Relaxed point defects in IrSnS (P21/c)

Each is one defect in a periodic cell, named by the atoms that it adds and removes. Nearby atoms may have rearranged, and its site needn't be the most stable one. Unless it was free, the lattice is the bulk crystal's, which may come from another functional.

One interstitial S atom (Ir24S25Sn24, charge +1, atomic moments summing to 0.8 μB), loosely relaxed in r2SCAN:
73
Lattice="1.4889 0 11.692 8.6449 -6.1999 -5.7164 8.6449 6.1999 -5.7164" pbc="T T T"
S 15.92 -0.794 -10.364
S 16.145 0.89 -7.202
Ir 14.069 -0.057 -6.793
Sn 12.978 2.299 -6.414
S 17.366 0.285 -5.644
Sn 10.551 -2.244 -4.983
Sn 10.553 3.917 -4.995
S 7.257 -0.787 -4.687
S 13.441 -0.812 -4.572
Ir 9.426 0.114 -4.591
Ir 15.571 -0.006 -4.307
Ir 6.628 -2.985 -4.004
Ir 6.633 3.207 -3.957
S 8.831 -3.858 -3.937
Ir 12.868 -3.021 -3.875
S 8.795 2.295 -3.881
Ir 12.895 3.189 -3.9
Sn 5.525 0.839 -3.579
Sn 11.775 0.841 -3.503
Sn 9.499 5.219 -2.191
Sn 9.369 -0.759 -2.071
Sn 15.612 -0.868 -1.857
Ir 8.258 -3.095 -1.768
S 6.078 -2.249 -1.798
S 6.061 3.922 -1.761
S 12.337 -2.274 -1.691
Ir 8.234 2.998 -1.665
S 12.359 3.893 -1.689
Ir 5.439 -0.078 -1.071
Ir 11.709 -0.076 -0.983
S 7.603 0.816 -0.962
Ir 17.958 -0.096 -0.854
S 13.875 0.813 -0.879
Sn 4.326 2.283 -0.677
Sn 10.599 -3.911 -0.626
Sn 10.595 2.282 -0.586
Sn 8.166 -2.287 0.798
Sn 14.41 -2.271 0.947
Sn 8.086 3.818 0.899
S 4.872 -0.817 1.119
Ir 0.814 0.101 1.105
S 11.134 -0.795 1.211
Ir 7.041 0.069 1.227
Ir 13.295 0.104 1.312
S 6.417 -3.934 1.928
Ir 10.522 -2.978 1.907
Ir 10.489 3.201 1.918
S 12.691 -3.898 2.012
S 6.371 2.232 1.973
S 12.665 2.306 2.008
Sn 3.152 0.826 2.216
Sn 9.391 0.822 2.304
Sn 15.621 0.859 2.33
Sn 9.47 -5.281 2.48
Sn 6.979 -0.841 3.736
Sn 13.218 -0.811 3.833
Ir 5.869 -3.199 4.119
S 9.955 -2.269 4.115
S 9.942 3.906 4.128
Ir 12.122 -3.174 4.201
Ir 5.851 2.994 4.159
Ir 12.116 3.021 4.205
Ir 3.131 -0.117 4.697
Ir 9.32 -0.081 4.815
S 5.263 0.802 4.836
S 11.488 0.821 4.905
Sn 8.209 -3.902 5.209
Sn 8.209 2.271 5.222
Sn 5.763 -2.264 6.627
S 2.513 -0.809 6.928
Ir 4.671 0.101 7.028
Sn 4.588 -0.819 9.533
S 2.865 0.821 10.633

One interstitial S atom (Ir24S25Sn24, charge +3, atomic moments summing to 0.8 μB), relaxed in r2SCAN:
73
Lattice="1.4889 0 11.692 8.6449 -6.1999 -5.7164 8.6449 6.1999 -5.7164" pbc="T T T"
S 15.895 -0.812 -10.391
Sn 14.138 0.806 -9.305
Ir 13.978 -0.148 -6.774
S 15.843 0.989 -6.509
Sn 12.917 2.272 -6.39
Sn 10.519 -2.283 -4.957
Sn 10.536 3.888 -5.023
S 7.24 -0.826 -4.662
S 13.432 -0.828 -4.569
Ir 9.406 0.073 -4.563
Ir 15.575 0.104 -4.398
S 8.746 -3.925 -3.955
Ir 6.621 -3.028 -3.957
Ir 6.627 3.182 -3.953
Ir 12.877 -3.027 -3.891
S 8.774 2.255 -3.88
Ir 12.866 3.188 -3.881
Sn 5.538 0.815 -3.571
Sn 11.743 0.833 -3.493
Sn 9.474 5.093 -2.344
Sn 9.342 -0.858 -2.049
Sn 15.599 -0.819 -1.927
S 6.056 -2.272 -1.79
S 12.426 -2.155 -1.776
S 6.012 3.872 -1.78
S 12.315 3.901 -1.679
Ir 8.169 -3.254 -1.648
Ir 8.215 2.967 -1.649
Ir 5.443 -0.108 -1.069
S 9.426 -5.266 -1
Ir 11.691 -0.078 -0.973
S 7.61 0.786 -0.952
Ir 17.948 -0.098 -0.899
S 13.859 0.829 -0.857
Sn 4.308 2.246 -0.677
Sn 10.562 2.259 -0.558
Sn 11.202 -3.723 -0.362
Sn 8.159 -2.281 0.866
Sn 14.441 -2.251 0.945
Sn 8.12 3.959 0.851
S 4.872 -0.825 1.128
Ir 0.789 0.077 1.077
Ir 7.033 0.082 1.233
S 11.118 -0.767 1.255
Ir 13.28 0.103 1.316
S 6.412 2.287 1.935
Ir 10.487 3.203 1.923
S 6.378 -3.901 1.991
Ir 10.504 -2.973 1.973
S 12.655 2.297 2.008
S 12.737 -3.91 2.1
Sn 3.154 0.812 2.174
Sn 9.362 -5.365 2.287
Sn 9.366 0.845 2.332
Sn 6.975 -0.848 3.739
Sn 13.138 -0.822 3.81
Ir 5.868 3.01 4.141
S 9.918 3.913 4.102
Ir 5.827 -3.181 4.155
Ir 12.09 -3.198 4.228
S 9.917 -2.296 4.153
Ir 12.092 3.007 4.196
Ir 3.122 -0.078 4.706
Ir 9.301 -0.106 4.839
S 5.299 0.794 4.854
S 11.453 0.806 4.924
Sn 8.181 -3.941 5.194
Sn 8.213 2.268 5.221
Sn 5.761 -2.276 6.661
S 2.516 -0.813 6.955
Ir 4.674 0.096 7.045
Sn 4.575 -0.835 9.549
S 2.826 0.799 10.6

One interstitial S atom (Ir24S25Sn24, charge -3, atomic moments summing to 0.9 μB), loosely relaxed in r2SCAN:
73
Lattice="1.4889 0 11.692 8.6449 -6.1999 -5.7164 8.6449 6.1999 -5.7164" pbc="T T T"
S 15.975 -0.847 -10.391
Sn 14.368 0.786 -9.283
Sn 11.771 -0.88 -7.771
Ir 14.124 -0.09 -6.758
S 16.281 0.814 -6.675
Sn 13.003 2.261 -6.378
Sn 10.546 -2.26 -4.952
Sn 10.556 3.928 -4.956
S 7.276 -0.78 -4.666
S 13.529 -0.808 -4.59
Ir 9.429 0.103 -4.59
Ir 15.693 0.119 -4.461
Ir 6.713 -3.003 -3.986
Ir 6.644 3.172 -3.993
S 8.851 -3.914 -3.864
Ir 12.895 -3.017 -3.912
S 8.816 2.292 -3.885
Ir 12.907 3.204 -3.918
Sn 5.526 0.845 -3.577
Sn 11.807 0.834 -3.549
Sn 9.296 -0.848 -2.097
Sn 9.35 5.379 -2.062
Sn 15.556 -0.765 -1.936
S 6.054 -2.302 -1.793
S 6.041 3.918 -1.788
Ir 8.249 -3.191 -1.658
S 12.304 -2.268 -1.731
Ir 8.196 3.035 -1.704
S 12.318 3.938 -1.741
Ir 11.587 -0.123 -1.172
Ir 5.412 -0.092 -1.086
S 7.571 0.805 -1.015
Ir 17.946 -0.072 -0.887
S 13.849 0.777 -0.818
Sn 10.432 2.143 -0.732
Sn 4.318 2.262 -0.684
Sn 10.607 -3.891 -0.594
Sn 8.192 -2.241 0.824
S 12.275 2.903 0.807
Sn 8.097 3.966 0.801
Sn 14.445 -2.306 0.925
S 4.894 -0.795 1.118
Ir 0.834 0.081 1.139
S 11.236 -0.726 1.208
Ir 7.071 0.109 1.212
Ir 13.559 -0.001 1.561
S 6.443 -3.874 1.926
Ir 10.507 -2.98 1.919
S 6.432 2.307 1.92
Ir 10.356 3.318 1.938
S 12.678 -3.894 2.042
Sn 3.164 0.827 2.215
Sn 9.363 -5.309 2.334
Sn 9.464 0.84 2.272
S 13.254 2.123 2.416
Sn 6.965 -0.774 3.705
Ir 5.899 -3.127 4.111
S 9.932 -2.276 4.108
Ir 5.854 3.036 4.121
S 9.901 3.91 4.13
Ir 12.108 -3.193 4.255
Ir 12.097 2.989 4.278
Ir 3.022 -0.067 4.69
Ir 9.299 -0.074 4.791
S 5.216 0.83 4.818
S 11.48 0.806 4.92
Sn 8.199 -3.92 5.208
Sn 8.189 2.281 5.185
Sn 5.955 -2.099 6.575
S 2.399 -0.657 6.953
Ir 4.692 0.138 7.097
Sn 4.546 -0.839 9.542
S 2.835 0.803 10.628

Sn in place of one Ir atom (Ir23S24Sn25, charge +1), loosely relaxed in r2SCAN:
72
Lattice="1.4889 0 11.692 8.6449 -6.1999 -5.7164 8.6449 6.1999 -5.7164" pbc="T T T"
S 15.839 -0.802 -10.3
Sn 14.174 0.845 -9.298
Ir 14.1 -0.089 -6.791
S 16.243 0.842 -6.699
Sn 13.011 2.272 -6.411
Sn 10.597 -2.25 -4.987
Sn 10.58 3.664 -4.969
S 7.258 -0.791 -4.67
S 13.556 -0.797 -4.59
Ir 9.446 0.076 -4.569
Ir 15.717 0.097 -4.505
Ir 6.61 -2.968 -3.965
S 8.77 -3.763 -3.884
Ir 12.948 -2.973 -3.875
Ir 6.633 3.163 -3.937
Ir 12.914 3.166 -3.875
S 8.793 2.239 -3.847
Sn 5.518 0.821 -3.57
Sn 11.809 0.798 -3.488
Sn 9.362 -0.813 -2.054
Sn 15.606 -0.818 -1.965
S 6.072 -2.269 -1.763
S 6.064 3.901 -1.762
Ir 8.253 -3.169 -1.669
S 12.346 -2.283 -1.68
Ir 8.242 2.999 -1.654
S 12.347 3.888 -1.669
Sn 9.34 5.325 -1.719
Ir 5.45 -0.086 -1.053
Ir 11.705 -0.096 -0.981
Ir 17.922 -0.097 -0.962
S 7.621 0.813 -0.95
S 13.876 0.804 -0.9
Sn 4.337 2.284 -0.677
Sn 10.604 -3.905 -0.579
Sn 10.605 2.252 -0.578
Sn 8.172 -2.267 0.856
Sn 14.446 -2.259 0.927
Sn 8.153 3.898 0.904
Sn 0.969 0.048 1.025
S 4.889 -0.813 1.151
S 11.153 -0.8 1.223
Ir 7.062 0.094 1.241
Ir 13.318 0.105 1.301
S 6.451 -3.914 1.937
Ir 10.521 -2.999 1.915
Ir 10.521 3.18 1.926
S 12.702 -3.879 1.996
S 6.446 2.288 1.952
S 12.689 2.288 1.997
Sn 9.412 -5.358 2.315
Sn 9.418 0.818 2.322
Sn 3.309 0.884 2.327
Sn 6.988 -0.834 3.75
Sn 13.251 -0.8 3.803
Ir 5.868 -3.191 4.125
S 9.971 -2.289 4.122
Ir 5.876 3.018 4.137
S 9.942 3.918 4.114
Ir 12.161 -3.134 4.182
Ir 12.13 2.976 4.197
Ir 3.062 -0.089 4.768
Ir 9.327 -0.089 4.834
S 5.255 0.814 4.844
S 11.492 0.79 4.905
Sn 8.216 -3.937 5.207
Sn 8.222 2.283 5.22
Sn 5.768 -2.271 6.625
S 2.519 -0.809 6.973
Ir 4.676 0.089 7.026
Sn 4.613 -0.865 9.534
S 2.918 0.829 10.424

Sn in place of one Ir atom (Ir23S24Sn25, charge +3), loosely relaxed in r2SCAN:
72
Lattice="1.4889 0 11.692 8.6449 -6.1999 -5.7164 8.6449 6.1999 -5.7164" pbc="T T T"
S 15.697 -0.834 -10.37
Sn 14.139 0.864 -9.288
Ir 14.106 -0.095 -6.789
S 16.243 0.84 -6.685
Sn 13.022 2.269 -6.415
Sn 10.61 -2.221 -5.01
Sn 10.595 3.629 -4.955
S 7.265 -0.801 -4.677
S 13.557 -0.803 -4.594
Ir 9.451 0.094 -4.573
Ir 15.721 0.09 -4.493
Ir 6.642 -2.99 -3.967
Ir 12.931 -2.983 -3.892
S 8.771 2.246 -3.856
Ir 6.609 3.154 -3.94
Ir 12.921 3.171 -3.874
S 8.818 -3.751 -3.848
Sn 5.52 0.807 -3.576
Sn 11.819 0.793 -3.476
Sn 9.362 -0.805 -2.052
Sn 15.622 -0.812 -1.962
S 6.086 -2.27 -1.765
S 6.062 3.899 -1.766
Ir 8.257 -3.177 -1.668
S 12.346 -2.283 -1.686
Ir 8.239 3 -1.665
S 12.366 3.886 -1.659
Sn 9.331 5.332 -1.732
Ir 5.457 -0.089 -1.057
Ir 11.711 -0.097 -0.973
Ir 17.993 -0.094 -0.896
S 7.623 0.815 -0.948
S 13.889 0.804 -0.886
Sn 4.343 2.279 -0.702
Sn 10.612 -3.901 -0.577
Sn 10.606 2.254 -0.578
Sn 8.171 -2.259 0.858
Sn 14.417 -2.258 0.924
Sn 8.155 3.895 0.896
Sn 0.8 0.047 1.046
S 4.893 -0.839 1.117
S 11.136 -0.797 1.221
Ir 7.051 0.099 1.243
Ir 13.298 0.111 1.306
S 6.45 -3.919 1.945
Ir 10.518 -2.992 1.921
S 6.445 2.295 1.948
Ir 10.521 3.191 1.929
S 12.693 -3.885 1.989
S 12.689 2.296 2.008
Sn 9.416 -5.356 2.315
Sn 9.413 0.827 2.321
Sn 3.409 0.858 2.348
Sn 6.995 -0.832 3.753
Sn 13.249 -0.799 3.802
Ir 5.879 -3.194 4.127
S 9.971 -2.279 4.121
Ir 5.876 3.021 4.129
S 9.955 3.903 4.122
Ir 12.155 -3.14 4.169
Ir 12.129 2.999 4.202
Ir 3.058 -0.097 4.75
Ir 9.334 -0.091 4.833
S 5.267 0.819 4.849
S 11.491 0.797 4.9
Sn 8.235 -3.925 5.208
Sn 8.218 2.269 5.22
Sn 5.785 -2.272 6.63
S 2.522 -0.808 6.973
Ir 4.67 0.089 7.011
Sn 4.619 -0.853 9.529
S 2.926 0.859 10.445

Sn in place of one Ir atom (Ir23S24Sn25, charge -1), loosely relaxed in r2SCAN:
72
Lattice="1.4889 0 11.692 8.6449 -6.1999 -5.7164 8.6449 6.1999 -5.7164" pbc="T T T"
S 15.843 -0.779 -10.443
Sn 14.205 0.82 -9.323
Ir 14.099 -0.085 -6.815
S 16.264 0.82 -6.666
Sn 13.005 2.272 -6.422
Sn 10.604 -2.254 -4.969
Sn 10.596 3.702 -4.979
S 7.26 -0.788 -4.673
S 13.533 -0.778 -4.595
Ir 9.446 0.082 -4.571
Ir 15.671 0.111 -4.493
Ir 6.618 -2.978 -3.983
Ir 6.635 3.172 -3.959
S 8.798 -3.751 -3.874
Ir 12.967 -2.974 -3.874
Ir 12.919 3.162 -3.876
S 8.799 2.258 -3.835
Sn 5.526 0.831 -3.555
Sn 11.801 0.807 -3.489
Sn 9.35 -0.815 -2.055
Sn 15.56 -0.821 -1.986
S 6.068 -2.279 -1.772
S 6.073 3.897 -1.769
Sn 9.343 5.34 -1.824
Ir 8.252 -3.177 -1.668
S 12.338 -2.287 -1.689
S 12.34 3.893 -1.675
Ir 8.244 2.99 -1.617
Ir 17.859 -0.101 -1.077
Ir 5.432 -0.101 -1.048
Ir 11.691 -0.091 -0.983
S 7.612 0.797 -0.972
S 13.863 0.812 -0.895
Sn 4.331 2.276 -0.669
Sn 10.61 -3.93 -0.592
Sn 10.595 2.262 -0.581
Sn 8.183 -2.277 0.847
Sn 14.447 -2.257 0.926
Sn 8.162 3.936 0.881
S 4.934 -0.821 1.162
S 11.158 -0.801 1.224
Ir 7.102 0.083 1.233
Sn 1.013 0.008 1.314
Ir 13.319 0.105 1.304
S 6.446 -3.911 1.941
Ir 10.526 -3.004 1.903
S 6.47 2.293 1.949
Ir 10.527 3.182 1.914
S 12.703 -3.891 2.023
S 12.696 2.294 2
Sn 9.407 -5.358 2.265
Sn 9.43 0.824 2.315
Sn 3.397 0.875 2.325
Sn 6.993 -0.829 3.748
Sn 13.248 -0.819 3.804
Ir 5.865 -3.181 4.132
S 9.965 -2.295 4.117
Ir 5.874 3.017 4.148
S 9.92 3.926 4.077
Ir 12.143 -3.157 4.203
Ir 12.123 2.984 4.2
Ir 3.096 -0.103 4.776
Ir 9.33 -0.087 4.828
S 5.266 0.806 4.858
S 11.495 0.79 4.9
Sn 8.206 -3.946 5.185
Sn 8.224 2.289 5.212
Sn 5.772 -2.263 6.637
S 2.512 -0.809 6.949
Ir 4.681 0.094 7.061
Sn 4.557 -0.82 9.579
S 2.809 0.807 10.584

Sn in place of one Ir atom (Ir23S24Sn25, charge -3), loosely relaxed in r2SCAN:
72
Lattice="1.4889 0 11.692 8.6449 -6.1999 -5.7164 8.6449 6.1999 -5.7164" pbc="T T T"
S 15.81 -0.787 -10.444
Sn 14.197 0.855 -9.341
Ir 14.117 -0.062 -6.829
S 16.312 0.839 -6.611
Sn 13.052 2.317 -6.462
Sn 10.584 3.745 -4.988
Sn 10.549 -2.3 -4.928
S 7.22 -0.817 -4.728
S 13.522 -0.777 -4.603
Ir 9.429 0.059 -4.551
Ir 15.666 0.099 -4.472
Ir 6.519 -2.972 -4.189
Ir 6.634 3.159 -3.956
Ir 12.951 -2.977 -3.869
Ir 12.908 3.157 -3.911
S 8.726 -3.726 -3.798
S 8.798 2.247 -3.833
Sn 5.529 0.809 -3.566
Sn 11.788 0.804 -3.505
Sn 9.356 -0.849 -2.028
Sn 15.573 -0.82 -1.98
S 6.139 -2.312 -1.826
S 6.08 3.906 -1.767
Sn 9.347 5.348 -1.826
S 12.36 -2.289 -1.674
S 12.326 3.879 -1.684
Ir 8.245 2.991 -1.615
Ir 8.374 -3.203 -1.466
Ir 5.436 -0.092 -1.057
Ir 17.878 -0.102 -1.089
Ir 11.698 -0.088 -0.988
S 7.614 0.79 -0.962
S 13.869 0.814 -0.893
Sn 4.338 2.275 -0.662
Sn 10.677 -3.94 -0.568
Sn 10.588 2.253 -0.586
Sn 8.191 -2.266 0.91
Sn 14.456 -2.252 0.932
Sn 8.151 3.935 0.88
S 4.925 -0.823 1.144
S 11.157 -0.805 1.22
Sn 0.946 0.075 1.322
Ir 7.095 0.086 1.253
Ir 13.316 0.099 1.309
Ir 10.561 -2.998 1.931
S 6.46 2.298 1.946
Ir 10.508 3.172 1.911
S 6.44 -3.916 1.952
S 12.721 -3.88 2.031
S 12.67 2.286 1.986
Sn 9.415 -5.349 2.259
Sn 9.423 0.819 2.307
Sn 3.374 0.869 2.319
Sn 6.989 -0.841 3.753
Sn 13.261 -0.808 3.822
Ir 5.833 -3.188 4.106
S 9.97 -2.286 4.107
S 9.929 3.92 4.082
Ir 12.16 -3.15 4.228
Ir 5.896 3.023 4.154
Ir 12.133 2.989 4.192
Ir 3.108 -0.11 4.774
Ir 9.336 -0.074 4.808
S 5.275 0.807 4.857
S 11.507 0.793 4.915
Sn 8.202 -3.955 5.128
Sn 8.235 2.289 5.215
Sn 5.707 -2.263 6.616
S 2.503 -0.812 6.946
Ir 4.671 0.098 7.055
Sn 4.58 -0.824 9.568
S 2.836 0.811 10.572

Sn in place of one Ir atom (Ir23S24Sn25, charge +2, atomic moments summing to 0.8 μB), loosely relaxed in r2SCAN:
72
Lattice="1.4889 0 11.692 8.6449 -6.1999 -5.7164 8.6449 6.1999 -5.7164" pbc="T T T"
S 15.758 -0.82 -10.329
Sn 14.154 0.857 -9.29
Ir 14.103 -0.092 -6.787
S 16.244 0.841 -6.691
Sn 13.018 2.271 -6.41
Sn 10.604 -2.238 -5
Sn 10.587 3.648 -4.958
S 7.262 -0.795 -4.673
S 13.558 -0.802 -4.589
Ir 9.45 0.084 -4.572
Ir 15.72 0.096 -4.496
Ir 6.628 -2.978 -3.966
S 8.795 -3.756 -3.864
Ir 12.939 -2.98 -3.885
Ir 6.621 3.156 -3.938
Ir 12.917 3.168 -3.872
S 8.783 2.241 -3.85
Sn 5.518 0.814 -3.574
Sn 11.815 0.794 -3.483
Sn 9.362 -0.809 -2.052
Sn 15.621 -0.816 -1.961
S 6.08 -2.27 -1.763
S 6.063 3.899 -1.763
Ir 8.256 -3.173 -1.668
S 12.347 -2.281 -1.686
Ir 8.239 2.999 -1.66
S 12.357 3.89 -1.664
Sn 9.332 5.328 -1.732
Ir 5.456 -0.09 -1.057
Ir 11.709 -0.095 -0.978
Ir 17.967 -0.092 -0.911
S 7.622 0.814 -0.949
S 13.886 0.803 -0.893
Sn 4.341 2.279 -0.691
Sn 10.609 -3.899 -0.579
Sn 10.606 2.255 -0.578
Sn 8.171 -2.26 0.858
Sn 14.43 -2.26 0.927
Sn 8.153 3.897 0.9
Sn 0.876 0.049 1.024
S 4.889 -0.826 1.132
S 11.147 -0.802 1.22
Ir 7.054 0.097 1.241
Ir 13.309 0.108 1.302
S 6.452 -3.913 1.942
Ir 10.518 -2.997 1.918
Ir 10.518 3.183 1.931
S 12.697 -3.883 1.99
S 6.445 2.291 1.95
S 12.688 2.29 2.003
Sn 9.416 -5.361 2.32
Sn 9.415 0.817 2.319
Sn 3.345 0.867 2.329
Sn 6.99 -0.831 3.751
Sn 13.251 -0.798 3.802
Ir 5.874 -3.192 4.128
S 9.972 -2.281 4.12
Ir 5.876 3.02 4.132
S 9.953 3.911 4.123
Ir 12.159 -3.134 4.173
Ir 12.132 2.989 4.2
Ir 3.055 -0.091 4.759
Ir 9.331 -0.089 4.833
S 5.257 0.817 4.843
S 11.493 0.795 4.903
Sn 8.229 -3.927 5.208
Sn 8.218 2.277 5.219
Sn 5.776 -2.274 6.629
S 2.521 -0.812 6.974
Ir 4.672 0.087 7.015
Sn 4.619 -0.858 9.53
S 2.925 0.847 10.42

Sn in place of one Ir atom (Ir23S24Sn25, charge +4, atomic moments summing to 0.8 μB), relaxed in r2SCAN:
72
Lattice="1.4889 0 11.692 8.6449 -6.1999 -5.7164 8.6449 6.1999 -5.7164" pbc="T T T"
Sn 14.139 0.862 -9.286
Ir 14.111 -0.096 -6.784
S 16.242 0.844 -6.684
Sn 13.033 2.273 -6.416
Sn 10.612 -2.209 -5.012
Sn 10.608 3.595 -4.938
S 7.266 -0.801 -4.677
S 13.553 -0.803 -4.6
Ir 9.449 0.106 -4.568
Ir 15.721 0.089 -4.484
Ir 6.65 -2.996 -3.97
Ir 6.616 3.171 -3.953
Ir 12.928 -2.98 -3.899
Ir 12.927 3.172 -3.867
S 8.83 -3.74 -3.831
S 8.761 2.244 -3.843
Sn 5.525 0.813 -3.579
Sn 11.825 0.791 -3.469
Sn 9.363 -0.8 -2.047
Sn 15.598 -0.819 -1.973
S 6.092 -2.27 -1.769
S 6.06 3.904 -1.77
Ir 8.26 -3.178 -1.665
S 12.344 -2.282 -1.69
Ir 8.235 3.003 -1.662
S 12.366 3.885 -1.653
Sn 9.337 5.326 -1.711
Ir 5.461 -0.09 -1.063
Ir 11.717 -0.098 -0.968
Ir 17.978 -0.089 -0.899
S 7.623 0.818 -0.947
S 13.889 0.808 -0.876
Sn 4.343 2.275 -0.706
Sn 10.616 -3.898 -0.579
Sn 10.607 2.252 -0.573
Sn 8.172 -2.252 0.86
Sn 14.399 -2.264 0.921
Sn 8.154 3.895 0.902
S 4.902 -0.842 1.114
Sn 0.791 0.084 1.053
S 11.137 -0.799 1.221
Ir 7.052 0.104 1.241
S 17.18 -0.854 1.262
Ir 13.298 0.108 1.314
S 6.452 -3.915 1.949
Ir 10.521 -2.991 1.92
S 6.445 2.296 1.947
Ir 10.521 3.194 1.936
S 12.693 -3.892 1.992
S 12.686 2.294 2.022
Sn 9.419 -5.351 2.29
Sn 9.416 0.824 2.321
Sn 3.448 0.852 2.364
Sn 6.997 -0.837 3.75
Sn 13.246 -0.805 3.809
Ir 5.875 -3.197 4.133
S 9.967 -2.276 4.12
Ir 5.872 3.016 4.128
S 9.948 3.905 4.118
Ir 12.141 -3.159 4.177
Ir 12.129 3.01 4.213
Ir 3.059 -0.099 4.753
Ir 9.337 -0.092 4.835
S 5.274 0.817 4.851
S 11.491 0.8 4.902
Sn 8.23 -3.914 5.199
Sn 8.216 2.264 5.214
Sn 5.786 -2.273 6.637
S 2.528 -0.81 6.975
Ir 4.673 0.092 7.01
Sn 4.628 -0.856 9.525
S 2.87 0.843 10.387

Sn in place of one Ir atom (Ir23S24Sn25, charge -2, atomic moments summing to 0.9 μB), loosely relaxed in r2SCAN:
72
Lattice="1.4889 0 11.692 8.6449 -6.1999 -5.7164 8.6449 6.1999 -5.7164" pbc="T T T"
S 15.826 -0.783 -10.442
Sn 14.203 0.836 -9.329
Ir 14.109 -0.081 -6.822
S 16.282 0.829 -6.648
Sn 13.021 2.284 -6.435
Sn 10.588 -2.272 -4.955
Sn 10.592 3.716 -4.984
S 7.247 -0.802 -4.691
S 13.531 -0.777 -4.599
Ir 9.442 0.071 -4.567
Ir 15.671 0.108 -4.484
Ir 6.586 -2.978 -4.057
Ir 6.636 3.164 -3.962
S 8.801 -3.749 -3.858
Ir 12.962 -2.972 -3.875
Ir 12.914 3.158 -3.888
S 8.799 2.249 -3.835
Sn 5.528 0.821 -3.558
Sn 11.797 0.803 -3.494
Sn 9.349 -0.827 -2.047
Sn 15.566 -0.82 -1.982
S 6.077 -2.293 -1.778
S 6.074 3.896 -1.772
Sn 9.343 5.345 -1.83
S 12.342 -2.288 -1.684
S 12.335 3.89 -1.675
Ir 8.294 -3.184 -1.591
Ir 8.245 2.99 -1.618
Ir 17.867 -0.099 -1.08
Ir 5.428 -0.096 -1.05
Ir 11.691 -0.088 -0.982
S 7.609 0.794 -0.965
S 13.866 0.813 -0.893
Sn 4.334 2.274 -0.665
Sn 10.628 -3.93 -0.587
Sn 10.592 2.262 -0.583
Sn 8.182 -2.273 0.864
Sn 14.449 -2.258 0.929
Sn 8.156 3.936 0.879
S 4.928 -0.821 1.158
S 11.157 -0.803 1.222
Ir 7.099 0.083 1.245
Sn 0.988 0.033 1.31
Ir 13.318 0.102 1.307
S 6.443 -3.911 1.946
Ir 10.535 -3.002 1.911
S 6.467 2.295 1.95
Ir 10.518 3.177 1.913
S 12.708 -3.888 2.025
S 12.686 2.292 1.994
Sn 9.41 -5.354 2.264
Sn 9.426 0.82 2.31
Sn 3.388 0.875 2.322
Sn 6.99 -0.833 3.752
Sn 13.255 -0.812 3.811
Ir 5.855 -3.183 4.128
S 9.967 -2.292 4.114
S 9.924 3.925 4.081
Ir 12.151 -3.15 4.209
Ir 5.883 3.02 4.153
Ir 12.127 2.986 4.195
Ir 3.097 -0.103 4.777
Ir 9.33 -0.082 4.817
S 5.267 0.808 4.857
S 11.5 0.792 4.903
Sn 8.208 -3.946 5.176
Sn 8.227 2.289 5.21
Sn 5.758 -2.264 6.635
S 2.508 -0.81 6.949
Ir 4.679 0.094 7.058
Sn 4.566 -0.819 9.574
S 2.824 0.811 10.572

Sn in place of one S atom (Ir24S23Sn25, charge -2), loosely relaxed in r2SCAN:
72
Lattice="1.4889 0 11.692 8.6449 -6.1999 -5.7164 8.6449 6.1999 -5.7164" pbc="T T T"
S 15.944 -0.8 -10.394
Sn 14.202 0.817 -9.254
Ir 13.955 -0.164 -6.78
Sn 16.338 0.817 -6.711
Sn 12.986 2.243 -6.402
Sn 10.555 -2.268 -4.985
Sn 10.573 3.917 -4.977
S 7.274 -0.793 -4.696
S 13.49 -0.82 -4.563
Ir 9.457 0.117 -4.613
Ir 15.646 0.04 -4.346
Ir 6.647 -3.001 -3.999
Ir 6.646 3.187 -3.98
S 8.843 -3.884 -3.901
Ir 12.883 -3.031 -3.881
S 8.821 2.289 -3.901
Ir 12.915 3.18 -3.902
Sn 5.545 0.822 -3.594
Sn 11.811 0.819 -3.517
Sn 9.409 -0.735 -2.085
Sn 9.449 5.295 -2.135
Sn 15.626 -0.846 -1.906
Ir 8.309 -3.048 -1.754
S 6.101 -2.288 -1.785
S 6.061 3.894 -1.774
S 12.354 -2.277 -1.69
Ir 8.264 2.981 -1.69
S 12.364 3.905 -1.688
Ir 5.441 -0.095 -1.08
Ir 11.742 -0.056 -0.992
S 7.605 0.827 -0.976
Ir 17.987 -0.086 -0.913
S 13.91 0.818 -0.87
Sn 4.327 2.269 -0.688
Sn 10.61 -3.914 -0.639
Sn 10.611 2.29 -0.609
Sn 8.178 -2.276 0.798
Sn 8.139 3.933 0.832
Sn 14.433 -2.266 0.933
S 4.888 -0.821 1.118
Ir 0.835 0.081 1.084
S 11.152 -0.797 1.198
Ir 7.053 0.082 1.212
Ir 13.324 0.102 1.317
Ir 10.515 -3.018 1.887
S 6.417 2.281 1.936
Ir 10.51 3.188 1.894
S 6.446 -3.937 1.956
S 12.691 -3.91 2.002
S 12.696 2.298 2.012
Sn 3.151 0.814 2.209
Sn 9.386 -5.378 2.264
Sn 9.405 0.828 2.277
Sn 6.979 -0.832 3.721
Sn 13.178 -0.834 3.803
Ir 5.879 -3.183 4.129
S 9.946 -2.292 4.09
Ir 5.87 2.999 4.148
S 9.957 3.913 4.098
Ir 12.113 -3.191 4.187
Ir 12.131 3.017 4.201
Ir 3.118 -0.105 4.712
Ir 9.315 -0.081 4.783
S 5.261 0.8 4.817
S 11.486 0.815 4.883
Sn 8.226 -3.933 5.199
Sn 8.223 2.279 5.199
Sn 5.795 -2.273 6.638
S 2.499 -0.801 6.91
Ir 4.689 0.092 7.023
Sn 4.594 -0.828 9.522
S 2.866 0.802 10.599
